Relaxed crystal structures

Tl2AuAsSe4 (I-42m), relaxed in r2SCAN+rVV10:
{"group": "I-42m", "cell": {"a": 7.886, "c": 6.814}, "sites": [["Tl", "4c", 0, 0.5, 0], ["As", "2a", 0, 0, 0], ["Au", "2b", 0, 0, 0.5], ["Se", "8i", 0.1652, 0.1652, 0.2152]]}
